Relaxed structures from a DFT study of Ru on Rh's site at the 1/2⟨110⟩ edge dislocation in Rh (Fm-3m)

They can include metastable forms and reference structures, such as a clean host or a free molecule. Learned potentials proposed many of the starting structures, and made any amorphous part.

The defect in the dipole's cell (Rh743Ru), relaxed in PBEsol with the first 504 atoms held:
744
Lattice="41.6992 0 0 0.0692 26.1953 2.3156 0 0 9.2623" pbc="T T T"
Rh 16.78 1.034 0.742
Rh 36.153 1.019 0.745
Rh 14 1.176 0.719
Rh 38.925 1.153 0.724
Rh 0.006 1.285 0.7
Rh 11.214 1.309 0.691
Rh 2.791 1.379 0.671
Rh 5.601 1.407 0.656
Rh 8.422 1.389 0.664
Rh 22.491 7.32 0.716
Rh 25.157 7.276 0.715
Rh 27.825 7.275 0.715
Rh 30.493 7.317 0.715
Rh 19.832 7.403 0.717
Rh 33.156 7.396 0.716
Rh 17.188 7.516 0.725
Rh 35.806 7.503 0.72
Rh 38.43 7.634 0.739
Rh 19.55 0.901 0.766
Rh 14.578 7.658 0.751
Rh 12.017 7.824 0.811
Rh 41.007 7.792 0.788
Rh 1.848 7.905 0.868
Rh 4.384 7.889 0.949
Rh 9.481 7.899 0.9
Rh 6.939 7.875 0.963
Rh 7.033 3.547 1.344
Rh 12.718 3.399 1.441
Rh 1.308 3.503 1.411
Rh 9.903 3.521 1.391
Rh 4.162 3.551 1.354
Rh 23.738 2.932 1.529
Rh 26.478 2.904 1.532
Rh 29.216 2.93 1.529
Rh 20.998 3.008 1.517
Rh 31.953 3.004 1.519
Rh 18.252 3.119 1.499
Rh 34.696 3.109 1.502
Rh 37.447 3.234 1.481
Rh 15.493 3.253 1.474
Rh 40.213 3.371 1.452
Rh 21.224 9.548 1.485
Rh 18.597 9.649 1.496
Rh 34.407 9.638 1.492
Rh 15.987 9.783 1.515
Rh 37.022 9.764 1.509
Rh 13.395 9.936 1.548
Rh 39.62 9.91 1.537
Rh 16.181 16.405 1.539
Rh 0.509 10.043 1.577
Rh 3.093 10.103 1.615
Rh 5.663 10.103 1.632
Rh 8.229 10.099 1.623
Rh 10.809 10.058 1.59
Rh 13.569 16.535 1.557
Rh 39.457 16.518 1.558
Rh 0.388 16.619 1.567
Rh 10.941 16.633 1.568
Rh 3.026 16.684 1.574
Rh 5.665 16.708 1.577
Rh 8.304 16.691 1.575
Rh 5.607 5.671 1.94
Rh 2.731 5.662 2.002
Rh 8.459 5.662 1.965
Rh 11.401 5.601 2.108
Rh 16.992 5.339 2.244
Rh 35.967 5.327 2.25
Rh 14.24 5.472 2.208
Rh 38.702 5.452 2.223
Rh 41.498 5.583 2.156
Rh 7.062 25.436 2.25
Rh 22.426 5.138 2.272
Rh 25.132 5.09 2.277
Rh 27.836 5.09 2.277
Rh 30.541 5.136 2.273
Rh 19.714 5.225 2.262
Rh 33.25 5.219 2.264
Rh 17.351 11.916 2.278
Rh 38.263 12.043 2.299
Rh 14.754 12.065 2.305
Rh 12.157 12.201 2.336
Rh 40.862 12.181 2.328
Rh 14.976 18.669 2.328
Rh 1.667 18.846 2.336
Rh 12.33 18.779 2.334
Rh 40.704 18.763 2.335
Rh 4.334 18.893 2.336
Rh 7.002 18.897 2.336
Rh 9.669 18.858 2.336
Rh 18.145 25.012 2.33
Rh 37.693 25.135 2.309
Rh 15.367 25.154 2.306
Rh 12.598 25.284 2.283
Rh 40.458 25.262 2.287
Rh 1.52 25.368 2.266
Rh 4.286 25.429 2.251
Rh 9.834 25.385 2.261
Rh 1.765 12.274 2.36
Rh 4.365 12.309 2.383
Rh 6.959 12.308 2.386
Rh 9.555 12.281 2.368
Rh 15.391 1.105 3.046
Rh 37.538 1.086 3.05
Rh 12.607 1.247 3.021
Rh 40.314 1.221 3.028
Rh 1.398 1.339 3
Rh 4.191 1.401 2.976
Rh 7.014 1.404 2.972
Rh 9.82 1.358 2.991
Rh 23.824 7.293 3.031
Rh 26.491 7.27 3.03
Rh 29.16 7.291 3.031
Rh 21.16 7.357 3.032
Rh 31.826 7.352 3.031
Rh 34.484 7.447 3.033
Rh 18.507 7.456 3.035
Rh 15.878 7.583 3.05
Rh 37.122 7.566 3.042
Rh 20.932 0.843 3.093
Rh 18.166 0.966 3.069
Rh 34.77 0.955 3.071
Rh 13.291 7.742 3.093
Rh 39.725 7.71 3.074
Rh 0.58 7.864 3.14
Rh 16.117 14.2 3.079
Rh 13.514 14.338 3.102
Rh 39.507 14.319 3.099
Rh 0.423 14.427 3.116
Rh 10.9 14.44 3.12
Rh 3.044 14.491 3.131
Rh 5.663 14.512 3.139
Rh 8.281 14.496 3.134
Rh 16.527 20.783 3.133
Rh 13.798 20.905 3.111
Rh 39.245 20.887 3.111
Rh 0.26 20.987 3.099
Rh 11.084 21.003 3.098
Rh 2.967 21.057 3.092
Rh 5.671 21.086 3.089
Rh 8.376 21.067 3.091
Rh 3.115 7.908 3.229
Rh 10.748 7.88 3.169
Rh 5.66 7.875 3.282
Rh 8.213 7.888 3.255
Rh 2.727 3.541 3.696
Rh 5.598 3.55 3.658
Rh 8.47 3.543 3.677
Rh 11.318 3.47 3.736
Rh 25.108 2.911 3.847
Rh 27.847 2.91 3.847
Rh 22.369 2.965 3.84
Rh 30.584 2.962 3.841
Rh 19.627 3.06 3.824
Rh 33.324 3.054 3.827
Rh 16.875 3.184 3.803
Rh 36.07 3.17 3.808
Rh 14.108 3.325 3.774
Rh 38.828 3.302 3.783
Rh 41.604 3.441 3.75
Rh 19.909 9.594 3.805
Rh 17.29 9.713 3.82
Rh 35.717 9.698 3.815
Rh 38.323 9.835 3.837
Rh 14.689 9.859 3.846
Rh 1.567 23.199 3.843
Rh 9.782 23.215 3.841
Rh 4.304 23.256 3.836
Rh 7.043 23.263 3.835
Rh 12.102 10.006 3.884
Rh 40.914 9.983 3.872
Rh 1.802 10.084 3.913
Rh 4.38 10.106 3.942
Rh 6.945 10.101 3.946
Rh 9.517 10.087 3.924
Rh 14.877 16.474 3.865
Rh 12.256 16.589 3.879
Rh 40.77 16.573 3.879
Rh 1.706 16.656 3.886
Rh 4.346 16.701 3.892
Rh 6.985 16.704 3.892
Rh 9.623 16.667 3.887
Rh 18.038 22.864 3.904
Rh 15.274 23.003 3.876
Rh 37.778 22.985 3.877
Rh 12.524 23.124 3.856
Rh 40.526 23.104 3.858
Rh 9.921 5.642 4.338
Rh 4.181 5.672 4.271
Rh 7.027 5.668 4.258
Rh 1.252 5.631 4.398
Rh 15.623 5.404 4.545
Rh 12.839 5.542 4.488
Rh 40.089 5.519 4.515
Rh 23.779 5.109 4.591
Rh 26.484 5.084 4.593
Rh 29.188 5.107 4.591
Rh 21.071 5.178 4.583
Rh 31.895 5.173 4.585
Rh 18.355 5.279 4.57
Rh 34.607 5.27 4.573
Rh 37.33 5.388 4.554
Rh 18.653 11.848 4.583
Rh 16.052 11.989 4.606
Rh 36.964 11.971 4.602
Rh 13.456 12.138 4.636
Rh 39.562 12.115 4.629
Rh 16.289 18.604 4.635
Rh 13.655 18.728 4.648
Rh 39.378 18.711 4.65
Rh 16.755 25.083 4.633
Rh 36.308 25.068 4.635
Rh 13.981 25.221 4.61
Rh 39.076 25.2 4.614
Rh 0.14 25.319 4.592
Rh 11.216 25.34 4.587
Rh 2.901 25.405 4.573
Rh 5.673 25.44 4.565
Rh 8.449 25.417 4.569
Rh 0.464 12.235 4.659
Rh 10.856 12.248 4.668
Rh 3.066 12.298 4.689
Rh 5.662 12.311 4.703
Rh 8.256 12.3 4.695
Rh 0.334 18.808 4.651
Rh 11.001 18.823 4.651
Rh 3 18.874 4.652
Rh 5.669 18.9 4.652
Rh 8.336 18.883 4.652
Rh 0.006 1.285 5.331
Rh 11.214 1.309 5.322
Rh 2.791 1.379 5.302
Rh 5.601 1.407 5.287
Rh 8.422 1.389 5.295
Rh 22.491 7.32 5.347
Rh 25.157 7.276 5.346
Rh 27.825 7.275 5.346
Rh 30.493 7.317 5.347
Rh 19.832 7.403 5.348
Rh 33.156 7.396 5.347
Rh 19.55 0.901 5.397
Rh 16.78 1.034 5.373
Rh 36.153 1.019 5.376
Rh 14 1.176 5.35
Rh 38.925 1.153 5.355
Rh 17.188 7.516 5.356
Rh 35.806 7.503 5.351
Rh 38.43 7.634 5.37
Rh 14.578 7.658 5.382
Rh 12.017 7.824 5.443
Rh 41.007 7.792 5.419
Rh 17.415 14.124 5.381
Rh 14.817 14.272 5.407
Rh 38.204 14.253 5.405
Rh 12.208 14.394 5.427
Rh 40.813 14.378 5.423
Rh 1.733 14.465 5.44
Rh 9.59 14.474 5.443
Rh 15.16 20.847 5.436
Rh 40.603 20.94 5.42
Rh 1.614 21.026 5.41
Rh 9.729 21.04 5.409
Rh 12.44 20.958 5.419
Rh 4.32 21.077 5.406
Rh 7.023 21.083 5.405
Rh 1.848 7.905 5.5
Rh 9.481 7.899 5.531
Rh 4.354 14.506 5.452
Rh 6.972 14.509 5.454
Rh 4.384 7.889 5.58
Rh 6.939 7.875 5.594
Rh 1.308 3.503 6.042
Rh 7.033 3.547 5.975
Rh 9.903 3.521 6.022
Rh 4.162 3.551 5.985
Rh 20.998 3.008 6.148
Rh 18.252 3.119 6.13
Rh 34.696 3.109 6.133
Rh 37.447 3.234 6.112
Rh 15.493 3.252 6.105
Rh 12.718 3.399 6.072
Rh 40.213 3.371 6.083
Rh 21.224 9.548 6.116
Rh 18.597 9.649 6.127
Rh 34.407 9.638 6.123
Rh 15.987 9.783 6.147
Rh 37.022 9.764 6.14
Rh 5.673 23.266 6.15
Rh 23.738 2.932 6.16
Rh 26.478 2.904 6.163
Rh 29.216 2.93 6.161
Rh 31.953 3.004 6.15
Rh 13.395 9.936 6.179
Rh 39.62 9.91 6.169
Rh 0.509 10.043 6.208
Rh 3.093 10.103 6.246
Rh 10.809 10.058 6.221
Rh 16.181 16.405 6.17
Rh 13.569 16.535 6.188
Rh 39.457 16.518 6.189
Rh 0.388 16.619 6.198
Rh 10.941 16.633 6.199
Rh 3.026 16.684 6.205
Rh 5.665 16.708 6.208
Rh 8.304 16.691 6.206
Rh 16.654 22.935 6.205
Rh 39.153 23.047 6.183
Rh 13.897 23.066 6.181
Rh 0.198 23.155 6.166
Rh 2.935 23.233 6.154
Rh 8.413 23.245 6.153
Rh 11.152 23.174 6.163
Rh 5.663 10.103 6.263
Rh 8.229 10.099 6.254
Rh 2.731 5.662 6.633
Rh 5.607 5.671 6.571
Rh 8.459 5.662 6.597
Rh 11.401 5.601 6.739
Rh 14.24 5.472 6.839
Rh 41.498 5.583 6.787
Rh 22.426 5.138 6.903
Rh 25.132 5.09 6.908
Rh 27.836 5.09 6.908
Rh 30.541 5.136 6.904
Rh 19.714 5.225 6.893
Rh 33.25 5.219 6.895
Rh 16.992 5.339 6.875
Rh 35.967 5.327 6.881
Rh 38.702 5.452 6.854
Rh 17.351 11.916 6.909
Rh 38.263 12.043 6.93
Rh 14.754 12.065 6.936
Rh 37.693 25.135 6.94
Rh 15.367 25.154 6.937
Rh 12.598 25.284 6.914
Rh 40.458 25.262 6.919
Rh 1.52 25.368 6.897
Rh 4.286 25.429 6.883
Rh 7.062 25.436 6.881
Rh 9.834 25.385 6.892
Rh 12.157 12.201 6.967
Rh 40.862 12.181 6.959
Rh 1.765 12.274 6.991
Rh 4.365 12.309 7.014
Rh 6.959 12.308 7.017
Rh 9.555 12.281 6.999
Rh 14.976 18.669 6.959
Rh 1.667 18.846 6.967
Rh 12.33 18.779 6.965
Rh 40.704 18.763 6.967
Rh 4.334 18.893 6.967
Rh 7.002 18.897 6.967
Rh 9.669 18.858 6.967
Rh 18.145 25.012 6.961
Rh 1.398 1.339 7.631
Rh 4.191 1.401 7.607
Rh 7.014 1.404 7.603
Rh 9.82 1.358 7.622
Rh 20.932 0.843 7.724
Rh 18.166 0.966 7.7
Rh 34.77 0.955 7.702
Rh 15.391 1.105 7.677
Rh 37.538 1.086 7.681
Rh 12.607 1.247 7.652
Rh 40.314 1.221 7.659
Rh 23.824 7.293 7.662
Rh 26.491 7.27 7.661
Rh 29.16 7.291 7.662
Rh 21.16 7.357 7.663
Rh 31.826 7.352 7.662
Rh 34.484 7.447 7.663
Rh 18.507 7.456 7.666
Rh 15.878 7.583 7.681
Rh 37.122 7.566 7.673
Rh 13.291 7.742 7.723
Rh 39.725 7.71 7.705
Rh 16.117 14.2 7.711
Rh 13.514 14.338 7.733
Rh 39.507 14.319 7.73
Rh 0.423 14.427 7.747
Rh 13.798 20.905 7.742
Rh 39.245 20.887 7.742
Rh 0.26 20.987 7.73
Rh 11.084 21.003 7.729
Rh 2.967 21.057 7.723
Rh 5.671 21.086 7.721
Rh 8.376 21.067 7.722
Rh 0.58 7.864 7.771
Rh 10.748 7.88 7.8
Rh 10.9 14.44 7.751
Rh 3.044 14.491 7.762
Rh 5.663 14.512 7.77
Rh 8.281 14.496 7.765
Rh 16.527 20.783 7.764
Rh 3.115 7.909 7.86
Rh 5.66 7.875 7.913
Rh 8.213 7.888 7.885
Rh 2.727 3.541 8.327
Rh 5.598 3.55 8.288
Rh 8.47 3.543 8.308
Rh 16.874 3.183 8.434
Rh 36.07 3.17 8.439
Rh 14.108 3.325 8.405
Rh 38.828 3.302 8.414
Rh 41.604 3.441 8.381
Rh 11.318 3.469 8.366
Rh 19.909 9.594 8.436
Rh 35.717 9.698 8.446
Rh 25.108 2.911 8.478
Rh 27.847 2.91 8.478
Rh 22.369 2.965 8.471
Rh 30.584 2.962 8.472
Rh 19.627 3.06 8.455
Rh 33.324 3.054 8.457
Rh 17.29 9.713 8.451
Rh 38.323 9.835 8.468
Rh 14.689 9.859 8.477
Rh 12.102 10.006 8.515
Rh 40.914 9.983 8.503
Rh 1.802 10.084 8.544
Rh 14.877 16.474 8.496
Rh 12.256 16.589 8.51
Rh 40.77 16.573 8.51
Rh 1.706 16.656 8.517
Rh 4.346 16.701 8.523
Rh 6.985 16.704 8.523
Rh 9.623 16.667 8.518
Rh 18.038 22.864 8.535
Rh 15.274 23.003 8.507
Rh 37.778 22.985 8.508
Rh 12.524 23.124 8.487
Rh 40.526 23.104 8.489
Rh 1.567 23.199 8.474
Rh 9.782 23.215 8.472
Rh 4.304 23.256 8.467
Rh 7.043 23.263 8.466
Rh 4.38 10.106 8.573
Rh 6.945 10.101 8.577
Rh 9.517 10.087 8.555
Rh 4.181 5.672 8.902
Rh 7.027 5.668 8.889
Rh 1.251 5.631 9.029
Rh 9.921 5.642 8.969
Rh 12.839 5.542 9.119
Rh 40.089 5.519 9.145
Rh 23.779 5.109 9.221
Rh 26.484 5.084 9.224
Rh 29.188 5.107 9.222
Rh 21.071 5.178 9.214
Rh 31.895 5.173 9.216
Rh 18.355 5.279 9.201
Rh 34.607 5.27 9.204
Rh 15.623 5.404 9.176
Rh 37.33 5.388 9.185
Rh 18.653 11.848 9.214
Rh 16.052 11.989 9.237
Rh 36.964 11.971 9.233
Rh 13.981 25.221 9.241
Rh 39.076 25.2 9.245
Rh 0.14 25.319 9.223
Rh 11.216 25.34 9.218
Rh 2.901 25.405 9.204
Rh 5.673 25.44 9.196
Rh 8.449 25.417 9.2
Rh 13.456 12.138 9.266
Rh 39.562 12.115 9.259
Rh 0.464 12.235 9.29
Rh 10.856 12.248 9.299
Rh 3.066 12.298 9.32
Rh 5.662 12.311 9.334
Rh 8.256 12.3 9.326
Rh 16.289 18.604 9.266
Rh 13.655 18.728 9.279
Rh 39.378 18.711 9.28
Rh 0.334 18.808 9.282
Rh 11.001 18.823 9.282
Rh 3 18.874 9.282
Rh 5.669 18.9 9.283
Rh 8.336 18.883 9.282
Rh 16.755 25.083 9.264
Rh 36.308 25.068 9.266
Rh 17.415 14.124 10.012
Rh 14.817 14.272 10.038
Rh 38.204 14.253 10.035
Rh 1.614 21.026 10.041
Rh 9.729 21.04 10.04
Rh 12.44 20.958 10.05
Rh 4.32 21.078 10.036
Rh 7.023 21.083 10.036
Rh 12.208 14.394 10.057
Rh 40.813 14.378 10.054
Rh 1.733 14.465 10.071
Rh 4.354 14.506 10.083
Rh 6.972 14.509 10.085
Rh 9.59 14.474 10.074
Rh 15.16 20.847 10.066
Rh 40.603 20.94 10.051
Rh 16.654 22.935 10.836
Rh 39.153 23.047 10.813
Rh 13.897 23.066 10.812
Rh 0.198 23.155 10.796
Rh 2.935 23.233 10.785
Rh 8.413 23.245 10.784
Rh 11.152 23.174 10.794
Rh 5.673 23.266 10.781
Rh 25.083 0.739 0.803
Rh 27.86 0.736 0.803
Rh 22.313 0.795 0.788
Rh 30.627 0.791 0.789
Rh 33.388 0.892 0.767
Rh 23.945 16.073 1.43
Rh 29.075 16.085 1.431
Rh 23.86 9.485 1.477
Rh 26.499 9.464 1.474
Rh 29.137 9.483 1.476
Rh 31.776 9.541 1.483
Rh 21.362 16.123 1.466
Rh 31.662 16.113 1.467
Rh 34.251 16.24 1.508
Rh 18.776 16.253 1.507
Rh 36.846 16.389 1.539
Rh 25.243 18.297 2.093
Ru 27.8 18.304 2.089
Rh 22.576 11.704 2.241
Rh 25.196 11.666 2.229
Rh 27.813 11.667 2.228
Rh 30.432 11.7 2.24
Rh 22.693 18.271 2.166
Rh 30.332 18.261 2.168
Rh 20.158 18.365 2.25
Rh 19.959 11.789 2.258
Rh 33.052 11.779 2.256
Rh 35.663 11.9 2.275
Rh 32.875 18.356 2.255
Rh 17.593 18.531 2.305
Rh 35.442 18.517 2.308
Rh 38.057 18.653 2.33
Rh 34.919 25 2.331
Rh 23.717 24.789 2.387
Rh 26.534 24.765 2.4
Rh 29.35 24.782 2.387
Rh 20.929 24.876 2.357
Rh 32.137 24.869 2.357
Rh 21.313 13.932 3.017
Rh 23.914 13.876 2.988
Rh 26.509 13.867 2.977
Rh 29.102 13.876 2.988
Rh 31.705 13.924 3.017
Rh 34.306 14.037 3.048
Rh 26.472 0.73 3.12
Rh 23.697 0.76 3.113
Rh 29.245 0.756 3.113
Rh 32.007 0.837 3.094
Rh 18.713 14.05 3.05
Rh 36.904 14.182 3.076
Rh 36.519 20.767 3.133
Rh 19.301 20.645 3.184
Rh 33.749 20.634 3.181
Rh 22.196 20.537 3.324
Rh 30.868 20.527 3.315
Rh 25.095 20.505 3.426
Rh 27.937 20.484 3.434
Rh 25.227 16.071 3.738
Rh 27.793 16.09 3.724
Rh 22.542 9.511 3.796
Rh 25.179 9.469 3.79
Rh 27.818 9.468 3.789
Rh 30.457 9.506 3.795
Rh 33.093 9.585 3.802
Rh 22.654 16.088 3.761
Rh 30.372 16.08 3.764
Rh 20.069 16.179 3.803
Rh 32.957 16.17 3.803
Rh 17.48 16.331 3.84
Rh 35.546 16.316 3.841
Rh 38.15 16.457 3.865
Rh 20.822 22.718 3.942
Rh 32.235 22.71 3.941
Rh 35.017 22.851 3.905
Rh 23.658 22.633 4.001
Rh 26.528 22.621 4.028
Rh 29.401 22.62 3.996
Rh 23.963 18.276 4.438
Rh 26.517 18.305 4.389
Rh 29.065 18.274 4.431
Rh 23.886 11.679 4.549
Rh 26.504 11.661 4.542
Rh 29.122 11.677 4.548
Rh 21.428 18.301 4.525
Rh 31.601 18.291 4.529
Rh 21.267 11.74 4.564
Rh 31.743 11.733 4.563
Rh 34.359 11.835 4.58
Rh 18.882 18.449 4.598
Rh 34.149 18.439 4.601
Rh 36.744 18.589 4.638
Rh 22.322 24.824 4.69
Rh 25.121 24.771 4.712
Rh 27.947 24.765 4.711
Rh 30.745 24.817 4.689
Rh 19.537 24.941 4.658
Rh 33.529 24.932 4.659
Rh 22.614 13.896 5.317
Rh 25.212 13.866 5.295
Rh 27.805 13.861 5.297
Rh 30.403 13.891 5.316
Rh 20.012 13.984 5.35
Rh 33.007 13.974 5.348
Rh 25.083 0.739 5.434
Rh 27.86 0.737 5.434
Rh 22.313 0.796 5.42
Rh 30.627 0.791 5.421
Rh 33.388 0.893 5.398
Rh 35.605 14.109 5.379
Rh 37.885 20.83 5.435
Rh 17.905 20.715 5.468
Rh 35.143 20.701 5.467
Rh 20.727 20.582 5.556
Rh 32.328 20.572 5.552
Rh 23.667 20.51 5.71
Rh 29.391 20.502 5.705
Rh 26.52 20.499 5.751
Rh 26.512 16.072 6.047
Rh 23.86 9.484 6.108
Rh 26.498 9.463 6.104
Rh 29.138 9.482 6.107
Rh 31.776 9.541 6.114
Rh 21.362 16.123 6.098
Rh 23.944 16.074 6.061
Rh 29.08 16.07 6.059
Rh 31.663 16.115 6.098
Rh 34.251 16.24 6.139
Rh 18.776 16.253 6.139
Rh 36.845 16.389 6.17
Rh 19.426 22.79 6.237
Rh 33.629 22.78 6.237
Rh 36.399 22.92 6.205
Rh 25.095 22.624 6.339
Rh 27.966 22.618 6.336
Rh 22.233 22.66 6.287
Rh 30.825 22.652 6.284
Rh 25.232 18.293 6.724
Rh 27.793 18.288 6.724
Rh 22.694 18.271 6.796
Rh 30.338 18.263 6.801
Rh 22.576 11.704 6.871
Rh 25.195 11.665 6.859
Rh 27.813 11.661 6.86
Rh 30.433 11.699 6.871
Rh 19.958 11.789 6.889
Rh 33.053 11.778 6.887
Rh 35.663 11.9 6.906
Rh 20.158 18.365 6.881
Rh 32.872 18.355 6.884
Rh 17.592 18.531 6.936
Rh 35.441 18.518 6.939
Rh 38.058 18.653 6.961
Rh 23.719 24.788 7.019
Rh 26.536 24.764 7.029
Rh 29.35 24.783 7.017
Rh 20.93 24.876 6.989
Rh 32.137 24.869 6.989
Rh 34.919 25 6.962
Rh 21.313 13.932 7.649
Rh 23.914 13.874 7.619
Rh 26.508 13.861 7.609
Rh 29.103 13.87 7.62
Rh 31.706 13.923 7.648
Rh 23.697 0.76 7.744
Rh 29.245 0.757 7.744
Rh 32.008 0.837 7.725
Rh 18.713 14.05 7.681
Rh 34.307 14.037 7.68
Rh 36.904 14.182 7.708
Rh 26.472 0.731 7.751
Rh 19.301 20.645 7.814
Rh 33.749 20.633 7.812
Rh 36.519 20.767 7.764
Rh 22.199 20.537 7.957
Rh 30.852 20.527 7.955
Rh 25.109 20.499 8.059
Rh 27.947 20.497 8.053
Rh 22.542 9.512 8.428
Rh 25.18 9.468 8.421
Rh 27.818 9.468 8.42
Rh 30.457 9.506 8.426
Rh 33.093 9.587 8.434
Rh 22.654 16.088 8.394
Rh 25.229 16.068 8.367
Rh 27.794 16.064 8.362
Rh 30.371 16.079 8.394
Rh 20.069 16.179 8.434
Rh 32.957 16.169 8.435
Rh 17.48 16.331 8.471
Rh 35.546 16.316 8.472
Rh 38.15 16.457 8.496
Rh 35.016 22.851 8.536
Rh 23.663 22.63 8.634
Rh 29.397 22.623 8.633
Rh 20.823 22.718 8.573
Rh 32.233 22.709 8.573
Rh 26.532 22.621 8.66
Rh 26.519 18.291 9.038
Rh 23.964 18.274 9.07
Rh 29.065 18.261 9.077
Rh 21.266 11.741 9.196
Rh 23.885 11.678 9.18
Rh 26.504 11.661 9.174
Rh 29.122 11.677 9.18
Rh 31.744 11.732 9.194
Rh 34.36 11.835 9.212
Rh 21.428 18.3 9.157
Rh 31.602 18.291 9.16
Rh 18.882 18.449 9.228
Rh 34.15 18.438 9.232
Rh 36.745 18.588 9.268
Rh 22.323 24.823 9.32
Rh 25.124 24.769 9.342
Rh 27.946 24.767 9.342
Rh 30.745 24.817 9.319
Rh 19.537 24.941 9.289
Rh 33.528 24.931 9.29
Rh 22.614 13.896 9.948
Rh 25.21 13.86 9.926
Rh 27.805 13.869 9.928
Rh 30.406 13.885 9.947
Rh 20.012 13.984 9.981
Rh 33.007 13.973 9.98
Rh 35.605 14.109 10.01
Rh 17.905 20.715 10.099
Rh 35.143 20.701 10.098
Rh 37.884 20.829 10.067
Rh 20.725 20.582 10.186
Rh 32.33 20.571 10.179
Rh 23.668 20.509 10.339
Rh 29.369 20.494 10.345
Rh 26.528 20.486 10.383
Rh 26.515 16.09 10.682
Rh 36.399 22.92 10.836
Rh 30.822 22.648 10.916
Rh 22.232 22.659 10.916
Rh 19.426 22.79 10.868
Rh 33.629 22.78 10.868
Rh 25.1 22.622 10.973
Rh 27.96 22.623 10.97
